Relaxed crystal structures

Sc3Hf2AuGa3 (P63/mcm), relaxed in r2SCAN:
{"group": "P6_3/mcm", "cell": {"a": 8.33, "c": 5.893}, "sites": [["Hf", "4d", "1/3", "2/3", 0], ["Sc", "6g", 0.283, 0, 0.25], ["Ga", "6g", 0.6158, 0, 0.25], ["Au", "2b", 0, 0, 0]]}

LaAu2Ga2 (P4/nmm), no spin, relaxed in r2SCAN:
{"group": "P4/nmm", "origin": 2, "cell": {"a": 4.46, "c": 10.471}, "sites": [["La", "2c", 0.25, 0.25, 0.7504], ["Ga", "2a", 0.75, 0.25, 0], ["Au", "2c", 0.25, 0.25, 0.1279], ["Au", "2b", 0.75, 0.25, 0.5], ["Ga", "2c", 0.25, 0.25, 0.3693]]}

La2IrAu3Ga4 (P4mm), relaxed in r2SCAN:
{"group": "P4mm", "cell": {"a": 4.429, "c": 10.421}, "sites": [["La", "1a", 0, 0, 0.75], ["La", "1b", 0.5, 0.5, 0.2365], ["Ir", "1a", 0, 0, 0.1168], ["Ga", "1a", 0, 0, 0.3508], ["Au", "1b", 0.5, 0.5, 0.8641], ["Ga", "1b", 0.5, 0.5, 0.6226], ["Ga", "2c", 0.5, 0, 0.0011], ["Au", "2c", 0.5, 0, 0.4917]]}

Gd2IrAu3Ga4 (P4mm), relaxed in r2SCAN:
{"group": "P4mm", "cell": {"a": 4.292, "c": 10.545}, "sites": [["Gd", "1a", 0, 0, 0.752], ["Gd", "1b", 0.5, 0.5, 0.2346], ["Ir", "1a", 0, 0, 0.1199], ["Ga", "1a", 0, 0, 0.3479], ["Au", "1b", 0.5, 0.5, 0.8585], ["Ga", "1b", 0.5, 0.5, 0.6253], ["Ga", "2c", 0.5, 0, -0.0003], ["Au", "2c", 0.5, 0, 0.4902]]}

Gd2IrAu3Ga4 (P-4m2), relaxed in r2SCAN:
{"group": "P-4m2", "cell": {"a": 4.176, "c": 10.967}, "sites": [["Gd", "2g", 0, 0.5, 0.743], ["Ga", "1a", 0, 0, 0], ["Ga", "1b", 0.5, 0.5, 0], ["Au", "2g", 0, 0.5, 0.1417], ["Ga", "2g", 0, 0.5, 0.3688], ["Ir", "1c", 0.5, 0.5, 0.5], ["Au", "1d", 0, 0, 0.5]]}

La2IrAu3Ga4 (P-4m2), relaxed in r2SCAN:
{"group": "P-4m2", "cell": {"a": 4.381, "c": 10.554}, "sites": [["La", "2g", 0, 0.5, 0.7491], ["Ga", "1a", 0, 0, 0], ["Ga", "1b", 0.5, 0.5, 0], ["Au", "2g", 0, 0.5, 0.1346], ["Ga", "2g", 0, 0.5, 0.3761], ["Ir", "1c", 0.5, 0.5, 0.5], ["Au", "1d", 0, 0, 0.5]]}

Gd4Pt2Au7Ga7 (P-4m2), relaxed in r2SCAN:
{"group": "P-4m2", "cell": {"a": 4.27, "c": 21.629}, "sites": [["Au", "1a", 0, 0, 0], ["Ga", "1b", 0.5, 0.5, 0], ["Au", "2g", 0, 0.5, 0.078], ["Ga", "2g", 0, 0.5, 0.1911], ["Au", "2e", 0, 0, 0.2566], ["Au", "2f", 0.5, 0.5, 0.2574], ["Ga", "2g", 0, 0.5, 0.6743], ["Pt", "2g", 0, 0.5, 0.5624], ["Ga", "1c", 0.5, 0.5, 0.5], ["Ga", "1d", 0, 0, 0.5], ["Gd", "2g", 0, 0.5, 0.8715], ["Gd", "2g", 0, 0.5, 0.3832]]}
